Relaxed structures: amorphous Bi53Zr38Ta9 oxide

A learned potential made each cell by melting and quenching, and DFT then relaxed it at 0 K.

A cell of the glass, with its volume free (Bi19O64Ta3Zr14), relaxed in r2SCAN+rVV10:
100
Lattice="11.5722 0 0 0 11.5722 0 0 0 11.5722" pbc="T T T"
Zr 6.103 6.621 0.535
O 7.684 2.149 0.647
O 1.274 4.369 0.619
O 11.182 6.627 0.573
O 6.228 8.802 0.641
Zr 6.065 3.268 0.756
O 8.072 6.455 1.057
Bi 4.108 0.71 1.461
O 10.166 2.003 1.486
Bi 11.023 4.782 1.781
O 2.616 6.422 1.814
Ta 8.955 0.535 1.978
O 5.986 4.902 1.996
O 7.497 10.727 1.96
O 5.079 2.334 2.298
Bi 2.768 4.201 2.28
Bi 1.108 8.479 2.255
O 5.333 7.329 2.361
O 3.233 9.116 2.411
Bi 0.752 1.316 2.628
O 10.269 11.007 2.595
Zr 6.008 9.279 2.67
O 5.008 11.063 3.022
O 0.974 3.437 3.12
O 1.167 10.522 3.188
O 0.198 6.105 3.31
O 2.841 0.974 3.482
O 8.221 1.306 3.582
Zr 3.735 7.186 3.65
Bi 7.164 5.63 3.707
O 7.401 8.513 3.923
Zr 3.111 10.509 4.064
O 3.146 5.229 4.212
O 1.909 7.972 4.268
O 11.284 1.147 4.477
O 4.699 8.942 4.473
O 10.857 8.627 4.558
Bi 9.342 2.898 4.717
Zr 11.304 10.686 4.746
O 5.48 6.312 4.763
O 7.335 3.781 4.864
Bi 4.801 1.995 4.996
Zr 0.34 6.83 5.103
O 9.188 10.477 5.109
Zr 8.894 8.427 5.315
Bi 7.403 11.527 5.308
O 9.926 6.417 5.51
O 1.739 10.605 5.631
O 4.108 0.122 5.749
O 3.355 3.135 6.024
O 3.583 6.968 6.049
Zr 5.65 7.964 6.051
O 8.666 1.462 6.235
Ta 3.064 4.983 6.201
O 7.57 6.969 6.24
O 1.265 5.313 6.354
O 7.061 9.491 6.474
O 9.366 3.822 6.813
O 11.165 10.742 6.839
O 6.007 1.872 6.913
O 0.843 7.962 6.99
O 3.945 9.432 7.149
Zr 2.826 11.179 7.237
O 9.676 8.493 7.325
Bi 9.023 5.854 7.389
Zr 7.606 2.89 7.512
Bi 2.881 7.801 7.933
O 1.362 1.04 8.039
Bi 10.738 1.011 8.02
O 3.853 5.168 7.971
O 5.491 7.491 8.046
Ta 11.307 9.172 8.03
O 6.991 4.742 8.093
Bi 7.444 8.685 8.647
O 1.773 9.813 8.673
O 3.655 0.371 9.098
O 8.36 2.139 9.214
Zr 5.499 5.72 9.213
O 10.552 10.751 9.195
O 6.702 10.482 9.492
Bi 5.592 1.047 9.671
O 11.176 8.307 9.695
Bi 1.832 1.776 10.011
O 11.201 1.836 10.1
O 6.874 7.037 10.137
Bi 2.963 9.995 10.556
O 4.253 6.503 10.803
O 6.173 4.724 10.913
O 8.824 8.963 10.94
Zr 9.41 2.388 11.014
Bi 9.35 6.532 10.96
O 1.636 11.531 11.135
O 4.593 2.388 11.153
O 9.676 4.293 11.177
Bi 10.729 9.964 11.159
Bi 1.989 6.397 11.256
O 1.706 8.591 11.547
Zr 7.328 10.311 11.476
O 5.609 11.52 11.544
O 9.06 0.037 11.559

A cell of the glass, with its volume free (Bi19O64Ta3Zr14), relaxed in r2SCAN+rVV10:
100
Lattice="11.4062 0 0 0 11.4062 0 0 0 11.4062" pbc="T T T"
O 2.482 4.932 0.236
O 9.942 1.423 0.263
Bi 8.543 6.19 0.329
Zr 2.573 8.591 0.323
Bi 4.672 0.923 0.395
Zr 4.614 5.274 0.492
O 0.445 3.287 0.642
O 4.13 10.038 0.56
Zr 0.608 5.682 0.67
O 4.104 7.297 0.735
O 10.509 7.269 0.711
Bi 5.987 8.948 0.796
O 10.212 9.945 0.861
O 6.786 10.964 1.041
Bi 0.399 0.002 1.146
O 8.457 3.836 1.322
O 6.424 5.887 1.281
O 2.735 2.177 1.671
O 1.589 7.292 1.688
O 1.723 9.858 1.958
Bi 10.152 3.098 2.37
O 4.912 4.216 2.418
O 11.015 5.089 2.374
O 8.517 6.476 2.551
Bi 9.194 9.702 2.707
Zr 7.106 4.643 2.785
O 10.559 11.319 3.048
O 4.878 1.12 3.107
Bi 6.936 0.561 3.212
Zr 3.663 2.898 3.388
Zr 1.214 8.439 3.389
O 2.083 4.079 3.604
O 10.441 8.301 3.566
O 5.801 10.017 3.664
O 6.91 2.747 3.758
Bi 3.699 10.723 3.775
O 8.985 4.282 3.927
Zr 10.036 6.133 3.888
Bi 4.568 6.812 3.889
O 3.153 8.402 4.009
O 0.67 6.725 4.329
O 2.574 1.336 4.613
O 6.792 5.28 4.728
O 0.848 9.897 4.974
O 5.984 7.742 5.117
Bi 0.267 0.594 5.232
Zr 1.507 5.079 5.161
O 7.629 11.172 5.229
O 4.316 3.377 5.447
O 3.425 5.955 5.441
Zr 7.742 3.382 5.533
O 11.002 4.508 5.451
O 9.209 2.034 5.802
Zr 6.238 9.694 5.795
O 4.44 10.924 5.832
O 9.459 6.64 5.866
Zr 7.299 6.614 6.347
O 7.948 8.636 6.437
Bi 10.942 8.699 6.451
Bi 3.533 1.43 6.559
O 2.101 4.135 6.874
O 1.507 0.735 7.009
Zr 8.367 0.657 7.003
O 6.801 2.17 6.967
Ta 3.943 4.649 6.961
O 8.193 4.718 7.013
O 0.697 6.778 7.034
O 10.366 11.093 7.005
O 5.528 5.782 7.176
Bi 10.342 5.261 7.305
O 5.161 8.704 7.448
O 6.714 10.808 7.675
O 1.124 9.337 7.924
O 4.488 3.318 8.2
O 3.287 6.15 8.262
O 7.263 6.961 8.464
Zr 1.81 7.489 8.647
Bi 0.503 11.23 8.741
Zr 5.123 7.082 8.835
Bi 8.095 8.87 8.771
Bi 4.839 10.388 8.76
O 8.621 1.418 8.906
O 10.274 7.869 8.944
Bi 6.409 2.866 9.004
O 3.371 8.421 9.627
O 1.328 2.975 9.653
O 10.04 10.335 9.738
O 5.833 0.969 9.881
O 5.99 8.981 9.997
Bi 10.657 3.077 10.185
O 5.465 5.651 10.164
O 1.062 7.26 10.493
Bi 8.487 0.173 10.702
O 2.78 1.039 10.706
O 10.558 5.149 10.682
Ta 10.657 8.585 10.708
O 0.906 9.744 10.845
O 8.557 8.395 10.99
O 4.321 3.265 11.12
Ta 2.389 2.9 11.261

A cell of the glass, with its volume free (Bi19O62Ta3Zr13), relaxed in r2SCAN+rVV10:
97
Lattice="11.4162 0 0 0 11.4162 0 0 0 11.4162" pbc="T T T"
O 4.885 4.892 0.13
O 7.727 5.319 0.084
Bi 4.577 7.126 0.079
O 6.178 0.333 0.37
Bi 10.669 0.846 0.352
O 3.423 1.192 0.642
Bi 9.296 6.685 0.618
O 6.812 8.645 0.614
O 1.384 10.39 0.839
Ta 8.018 10.015 1.05
Bi 3.376 3.817 1.241
O 2.61 6.006 1.209
O 8.664 0.473 1.556
O 7.744 3.04 1.672
O 0.31 7.127 1.73
O 9.35 9.035 1.846
O 0.382 1.545 1.99
Zr 2.184 0.364 2.189
Zr 6.818 1.358 2.18
O 5.131 2.647 2.281
Bi 6.814 4.86 2.319
Bi 5.294 8.897 2.713
O 6.8 10.44 2.689
O 3.613 10.457 2.9
O 0.567 4.466 2.958
O 8.854 5.279 3.022
Bi 11.409 8.804 3.03
Bi 10.414 3.127 3.194
O 3.536 4.726 3.205
Zr 1.73 6.006 3.259
O 2.938 1.684 3.54
O 2.139 8.087 3.499
O 6.592 7.258 3.731
O 1.321 11.12 3.965
O 7.088 1.339 4.177
Zr 4.362 3.018 4.248
O 6.099 4.134 4.347
O 11.236 7.019 4.358
Zr 2.764 9.675 4.64
Bi 8.873 6.694 4.691
O 4.683 8.924 4.82
O 0.065 2.279 4.921
O 9.618 9.329 5.065
Bi 7.503 10.878 5.113
Zr 1.828 1.322 5.334
O 2.576 3.256 5.304
O 2.139 5.956 5.336
O 9.142 3.339 5.367
Bi 5.488 6.821 5.541
O 9.397 0.337 5.752
O 0.853 9.294 5.803
O 4.903 1.898 5.893
O 3.094 11.18 5.954
Bi 7.098 3.377 6.108
O 7.406 5.593 6.087
Bi 0.488 7.156 6.45
Ta 10.545 10.171 6.436
Zr 10.177 2.108 6.559
O 10.014 6.029 6.574
O 0.288 0.415 6.822
Bi 2.318 4.475 6.906
O 6.686 8.034 6.881
O 4.402 4.859 6.975
O 6.55 11.402 7.079
Zr 4.419 0.501 7.338
O 2.644 1.759 7.484
O 10.575 8.593 7.631
O 8.637 2.064 7.925
O 4.346 9.865 7.929
O 0.071 2.813 8.043
O 9.281 10.536 8.035
Bi 8.438 6.126 8.151
O 6.831 4.429 8.647
Bi 5.969 8.854 8.648
Zr 1.212 1.029 8.729
Bi 7.733 0.428 8.814
Bi 4.837 4.685 9.093
O 5.182 1.133 9.244
O 9.427 4.46 9.17
O 5.197 6.858 9.4
O 0.373 10.656 9.446
Zr 10.165 9.221 9.547
O 2.81 0.043 9.619
Zr 11.278 3.822 9.926
O 1.524 4.994 9.922
O 9.145 7.546 9.999
O 0.841 2.037 10.429
Bi 7.963 3.476 10.524
O 2.749 7.723 10.524
O 0.329 8.315 10.523
Zr 1.991 9.698 10.519
O 8.851 10.32 10.73
Ta 4.495 0.274 10.855
O 4.143 9.862 11.103
O 9.932 2.795 11.238
O 10.834 5.403 11.289
Zr 1.153 6.538 11.272

A cell of the glass, with its volume free (Bi18O63Ta4Zr13), relaxed in r2SCAN+rVV10:
98
Lattice="11.4196 0 0 0 11.4196 0 0 0 11.4196" pbc="T T T"
O 11.19 6.7 0.245
O 2.415 1.969 0.252
O 11.047 10.117 0.442
Zr 4.481 2.264 0.645
O 6.088 3.896 0.765
Bi 1.748 5.736 0.79
O 4.456 6.064 0.76
Bi 2.749 10.38 0.768
Bi 5.626 8.211 1
O 6.565 10.216 0.961
O 6.344 1.397 1.104
O 8.91 4.831 1.21
O 1.771 8.055 1.165
Zr 9.65 11.323 1.425
Zr 0.825 2.346 1.568
Zr 11.052 8.4 1.642
O 4.131 0.385 1.736
Bi 7.923 2.971 1.696
O 9.218 7.376 1.689
O 0.713 4.228 1.93
O 10.642 1.342 2.253
O 3.988 9.034 2.304
O 3.783 3.166 2.355
O 1.406 9.965 2.618
O 9.802 9.725 2.709
Zr 5.992 11.351 2.651
O 8.087 0.228 2.844
Bi 5.017 5.118 2.837
O 6.411 6.967 2.851
Ta 2.333 8.077 3.117
O 1.807 1.434 3.165
O 3.096 6.389 3.303
O 0.452 7.544 3.337
O 7.14 3.98 3.377
Bi 8.365 6.3 3.411
O 5.541 1.418 4
Zr 3.567 2.055 4.131
O 6.446 10.006 4.143
Zr 8.484 10.139 4.273
Bi 1.154 11.156 4.346
O 8.697 8.068 4.734
O 4.646 3.766 4.865
O 2.442 8.832 4.898
O 3.282 0.058 5.041
Bi 6.633 2.971 5.338
O 10.32 9.995 5.312
O 2.217 2.915 5.532
O 9.704 5.584 5.637
Bi 10.607 7.626 5.741
Bi 4.309 9.504 5.668
O 8.406 0.281 5.822
Bi 2.788 4.906 5.923
O 11.161 1.144 6.056
Bi 11.182 3.352 6.313
O 6.658 5.074 6.273
Ta 10.139 11.183 6.835
O 5.517 1.82 7.04
O 0.914 5.293 7.119
O 4.219 7.54 7.106
O 9.22 3.139 7.296
O 0.338 10.121 7.346
Bi 8.565 5.296 7.449
Bi 6.794 11.327 7.381
Bi 2.148 0.253 7.642
O 4 4.439 7.612
Zr 5.401 5.996 7.656
O 8.704 10.009 7.652
O 3.733 10.131 7.737
O 9.821 7.509 7.789
O 7.01 7.175 8.02
O 0.248 2.805 8.395
O 2.983 2.029 8.649
O 10.368 0.365 8.73
Zr 4.889 2.742 8.698
O 7.488 1.127 8.916
Zr 8.171 8.502 8.862
Bi 0.29 6.277 8.985
O 6.172 4.41 9.066
Zr 3.687 8.447 9.053
O 1.79 8.118 9.255
Bi 9.657 2.263 9.436
O 6.727 9.888 9.476
O 4.692 6.632 9.586
Bi 0.055 9.836 9.563
O 1.73 11.104 9.683
Zr 1.626 2.869 9.929
O 9.766 5.247 9.857
O 5.132 1.287 10.22
O 1.509 4.857 10.173
O 4.096 3.749 10.543
O 9.084 8.039 10.536
Zr 6.775 0.117 10.719
Ta 5.513 5.22 10.795
O 4.146 9.207 10.86
O 11.401 2.322 11.04
O 7.168 6.176 11.039
O 8.664 0.61 11.251
Ta 9.181 6.232 11.387

A cell of the glass, with its volume free (Bi19O64Ta3Zr14), relaxed in r2SCAN+rVV10:
100
Lattice="11.4799 0 0 0 11.4799 0 0 0 11.4799" pbc="T T T"
Bi 3.276 2.038 0.212
O 4.323 6.436 0.323
O 4.105 9.708 0.368
O 7.335 10.35 0.372
Bi 9.154 0.326 0.512
O 1.926 8.431 0.637
O 5.482 3.855 0.693
Bi 10.921 3.707 0.802
O 2.254 0.264 0.904
Bi 11.251 8.072 1.163
O 7.642 1.793 1.315
O 9.401 5.344 1.562
Ta 2.683 10.041 1.603
O 10.724 1.437 1.737
O 0.582 9.946 2.055
O 9.029 8.224 2.165
Bi 6.198 0.328 2.401
O 9.148 10.955 2.508
Bi 3.355 6.494 2.554
Bi 5.907 3.762 2.898
O 6.997 5.954 2.886
Ta 8.807 6.415 2.926
O 3.902 10.863 2.979
Zr 11.193 0.055 3.091
O 4.67 1.897 3.096
O 2.77 8.711 3.201
O 11.202 7.136 3.386
O 4.252 4.839 3.648
O 4.97 7.442 3.607
O 6.545 9.95 3.745
Bi 9.079 2.759 3.927
Zr 8.536 9.507 3.884
O 11.346 3.552 3.992
O 1.469 0.565 4.115
O 7.258 1.314 4.222
O 9.409 5.318 4.361
O 1.944 6.171 4.419
Zr 4.581 9.309 4.367
Zr 3.402 1.106 4.458
O 10.666 9.876 4.47
O 10.255 1.128 4.625
O 8.131 7.627 4.566
O 2.623 3.033 4.738
Zr 11.388 5.496 4.738
Bi 0.975 8.407 4.806
Zr 6.362 6.503 4.932
O 6.694 4.406 4.965
O 4.608 11.176 5.431
Bi 0.745 2.407 5.591
Zr 3.05 4.876 5.743
O 8.464 10.225 5.84
O 8.979 3.287 6.028
O 5.763 8.297 6
O 3.256 9.043 5.975
O 4.75 5.911 6.11
Bi 6.846 0.401 6.185
O 11.226 7.046 6.227
O 0.902 4.543 6.282
Bi 10.353 11.091 6.484
O 3.067 1.268 6.614
Ta 7.419 4.045 6.719
O 6.066 2.626 6.879
O 7.404 5.94 6.88
O 2.519 6.584 7.139
O 8.725 0.9 7.317
Zr 4.309 7.57 7.3
Zr 3.407 10.748 7.251
O 3.268 3.848 7.48
Bi 8.493 8.15 7.568
O 1.465 10.657 7.7
O 10.278 9.475 8.015
O 5.066 0.337 8.135
Zr 4.378 2.363 8.114
Bi 0.616 6.315 8.091
O 7.933 3.668 8.597
O 4.073 9.281 8.558
O 10.471 3.631 8.681
Zr 9.193 1.975 8.912
Bi 0.98 2.516 8.977
O 9.412 6.799 8.96
O 4.919 6.623 9.055
O 10.938 0.944 9.172
O 7.495 9.154 9.227
O 1.195 8.009 9.311
Bi 0.326 9.994 9.415
O 3.045 1.586 9.616
O 5.282 3.443 9.659
Zr 9.28 5.005 9.795
O 7.509 1.122 9.912
Bi 5.876 10.955 10.096
Zr 5.42 5.319 10.516
Bi 3.367 8.027 10.483
O 7.378 5.101 10.731
O 10.913 5.343 10.857
O 1.08 2.914 11.018
O 9.175 2.994 10.972
Zr 6.907 2.751 11.106
Bi 8.101 8.472 11.186
O 10.053 9.343 11.21
O 5.324 1.17 11.451

A cell of the glass, with its volume free (Bi19O62Ta3Zr13), relaxed in r2SCAN+rVV10:
97
Lattice="11.3547 0 0 0 11.3547 0 0 0 11.3547" pbc="T T T"
Zr 2.354 3.089 0.062
Ta 7.572 6.677 0.124
Ta 9.767 4.077 0.261
O 2.901 7.836 0.265
O 5.955 7.847 0.3
O 2.92 1.278 0.745
O 0.448 2.976 0.784
Zr 10.822 1.277 1.339
O 10.656 5.337 1.349
O 4.782 5.663 1.294
O 7.039 10.385 1.368
Bi 5.182 3.574 1.719
Bi 5.27 9.263 1.794
O 0.774 11.138 1.826
O 0.829 7.895 1.902
O 9.409 3.144 2.047
O 3.033 3.658 1.972
O 7.8 6.419 1.997
O 9.122 0.531 2.226
O 10.012 9.225 2.24
Bi 2.668 6.068 2.48
Bi 10.305 7.015 2.772
Zr 8.388 10.023 2.981
Zr 0.526 9.646 3.193
Bi 7.765 1.843 3.325
O 0.241 2.035 3.343
O 6.683 8.711 3.268
Bi 2.667 1.351 3.355
Zr 10.648 3.97 3.505
O 0.705 5.444 3.524
O 3.25 7.979 3.499
O 4.659 2.246 3.614
O 6.113 4.431 3.592
Bi 7.212 6.253 4.128
O 2.179 10.402 4.142
O 9.218 5.278 4.309
O 4.847 10.268 4.36
O 7.552 11.306 4.416
O 3.393 5.236 4.465
O 10.652 10.603 4.537
O 0.134 8.031 4.562
O 9.162 2.496 4.708
O 8.524 8.89 4.841
Ta 3.449 9.138 4.973
Bi 4.795 3.842 5.238
Bi 10.994 1.412 5.426
Zr 6.56 9.616 5.415
O 2.129 1.614 5.545
O 11.255 3.77 5.502
O 5.094 8.11 5.595
Bi 1.629 5.823 5.753
Zr 10.275 8.895 5.969
O 6.274 5.311 6.142
O 2.631 7.839 6.345
Bi 9.666 4.637 6.744
O 3.262 10.347 6.72
O 6.125 10.883 6.946
O 9.643 7.321 7.061
O 6.991 8.262 7.125
Zr 2.479 0.755 7.324
O 0.562 9.51 7.258
O 2.869 4.718 7.36
Bi 5.382 6.891 7.387
O 9.426 10.141 7.447
O 0.118 5.39 7.598
Bi 8.046 0.652 7.715
O 9.838 2.694 7.758
O 0.514 0.85 7.936
O 4.206 1.401 8.107
Zr 2.297 8.779 8.177
Bi 8.431 8.196 8.668
O 4.362 8.741 8.697
Zr 4.972 10.648 8.673
Bi 5.198 3.182 8.756
Zr 1.555 4.904 8.845
Zr 11.044 10.566 8.837
O 2.071 6.946 9.011
O 2.653 10.776 9.073
O 6.8 1.908 9.16
O 9.529 0.49 9.315
O 7.138 10.557 9.252
Zr 10.875 2.214 9.401
O 1.605 2.873 9.405
O 7.019 6.657 9.496
O 0.72 9.137 9.907
O 10.747 4.296 9.977
O 0.344 0.471 10.666
O 4.374 3.358 10.654
Bi 4.236 6.507 10.712
O 5.017 11.112 10.664
O 2.222 5.165 10.904
Bi 7.015 0.465 10.993
O 9.617 2.184 11.101
Bi 0.844 7.281 11.099
O 8.047 4.76 11.236
O 9.088 7.596 11.178
Bi 2.221 10.791 11.292
